Relaxed surfaces of SbPd5Te4 (R-3m)

Miller indices refer to the conventional cell with roughly a = 4.1 Å, c = 42.4 Å. A slab's termination, or an adsorbate's site, needn't be the most stable one. Unless it was free, the lattice is the bulk crystal's, which may come from another functional.

A (1 0 -1 10) slab (20 Pd, 4 Sb and 16 Te atoms), relaxed in r2SCAN with the first 14 atoms held:
40
Lattice="4.1698 0 0 0 18.6802 0 0 0 24.428" pbc="T T F"
Pd 2.085 18.475 10.804
Te 0 5.325 10.867
Pd 2.085 7.207 10.855
Te 0 9.071 10.859
Sb 2.085 2.391 11.765
Pd 0 11.731 11.765
Pd 2.085 4.987 12.726
Te 0 14.392 12.671
Pd 2.085 16.255 12.675
Te 0 18.138 12.663
Pd 0 2.122 13.566
Te 2.085 7.652 13.629
Pd 0 9.534 13.616
Te 2.085 11.398 13.62
Te 0 10.157 7.107
Te 0 13.621 7.143
Te 2.085 3.701 7.303
Pd 2.085 11.938 7.353
Pd 0 5.223 8.073
Te 2.085 6.898 8.109
Pd 0 16.152 8.334
Pd 2.085 1.647 8.834
Sb 0 0.04 8.989
Pd 2.085 9.522 8.992
Pd 0 13.825 9.879
Te 2.085 15.757 9.888
Pd 0 2.874 10.064
Te 2.085 12.031 10.06
Sb 0 4.706 14.401
Pd 2.085 13.954 14.463
Pd 2.085 3.501 15.292
Te 2.085 16.608 15.348
Pd 0 7.145 15.376
Pd 0 18.277 15.512
Pd 0 15.213 15.975
Te 2.085 1.11 16.251
Te 0 9.741 16.389
Pd 2.085 11.427 16.373
Sb 2.085 5.895 16.627
Te 0 12.948 17.122

A (0 1 -1 14) slab (50 Pd, 10 Sb and 40 Te atoms), relaxed in r2SCAN with the first 38 atoms held:
100
Lattice="8.3397 0 0 0 22.0919 0 0 0 25.9551" pbc="T T F"
Te 0 1.903 11.81
Te 4.17 1.903 11.81
Pd 2.085 3.762 12.142
Pd 6.255 3.762 12.142
Te 0 14.753 12.078
Te 4.17 14.753 12.078
Pd 0 21.222 12.263
Pd 4.17 21.222 12.263
Sb 0 5.564 12.406
Sb 4.17 5.564 12.406
Pd 2.085 16.61 12.406
Pd 6.255 16.61 12.406
Pd 0 11.997 12.549
Pd 4.17 11.997 12.549
Pd 2.085 7.365 12.67
Pd 6.255 7.365 12.67
Te 0 18.466 12.734
Te 4.17 18.466 12.734
Te 0 9.225 13.002
Te 4.17 9.225 13.002
Te 2.085 21.24 14.145
Te 6.255 21.24 14.145
Te 2.085 11.999 14.413
Te 6.255 11.999 14.413
Pd 0 1.007 14.477
Pd 4.17 1.007 14.477
Pd 2.085 18.467 14.598
Pd 6.255 18.467 14.598
Sb 2.085 2.809 14.741
Sb 6.255 2.809 14.741
Pd 0 13.855 14.741
Pd 4.17 13.855 14.741
Pd 2.085 9.243 14.884
Pd 6.255 9.243 14.884
Pd 0 4.611 15.005
Pd 4.17 4.611 15.005
Te 2.085 15.711 15.069
Te 6.255 15.711 15.069
Sb 8.06 11.489 7.142
Te 0.224 0.904 7.301
Te 0.203 19.686 7.315
Te 4.35 19.653 7.275
Te 4.397 0.896 7.374
Sb 3.846 11.081 7.727
Te 3.801 14.524 7.728
Pd 2.328 21.34 7.742
Pd 6.43 21.312 7.724
Te 8.101 8.371 7.782
Pd 0.175 3.366 8.088
Pd 5.804 12.837 8.148
Te 7.992 14.557 8.077
Pd 1.761 12.825 8.19
Pd 4.134 17.1 8.291
Pd 0.09 17.171 8.274
Pd 6.348 10.165 8.74
Pd 1.505 10.094 8.835
Pd 0.438 6.032 8.851
Pd 4.431 2.772 9.179
Te 6.513 4.428 9.309
Te 2.216 4.199 9.429
Pd 6.953 1.49 9.471
Pd 4.277 5.862 9.515
Pd 1.781 1.499 9.618
Te 6.269 17.396 9.767
Te 2.108 17.505 9.865
Sb 2.415 7.8 9.967
Pd 4.229 19.417 9.974
Pd 8.301 19.42 10.01
Sb 5.681 7.998 10.092
Pd 2.287 14.836 10.102
Pd 3.97 10.138 10.302
Pd 6.274 14.67 10.252
Te 2.087 21.138 10.465
Te 6.285 21.235 10.481
Pd 8.241 7.892 10.739
Te 2.036 12.037 10.761
Te 6.216 11.99 10.772
Te 6.252 6.446 15.228
Te 2.076 6.587 15.399
Pd 2.087 0.656 16.352
Te 4.208 18.422 16.434
Te 8.326 18.437 16.427
Pd 6.252 20.42 16.676
Pd 8.293 15.775 16.835
Pd 2.087 4.229 16.901
Pd 4.27 6.762 16.944
Pd 8.229 6.804 16.937
Te 4.125 9.411 16.878
Pd 4.246 15.753 16.852
Te 8.219 9.458 17.013
Pd 1.973 11.262 16.966
Pd 6.151 11.286 17.013
Sb 4.628 0.425 17.124
Sb 7.887 0.424 17.119
Pd 6.255 2.513 17.397
Te 4.063 12.988 17.37
Te 8.253 13.023 17.421
Te 4.402 4.324 18.046
Te 8.107 4.345 18.02
Te 6.278 15.69 18.56
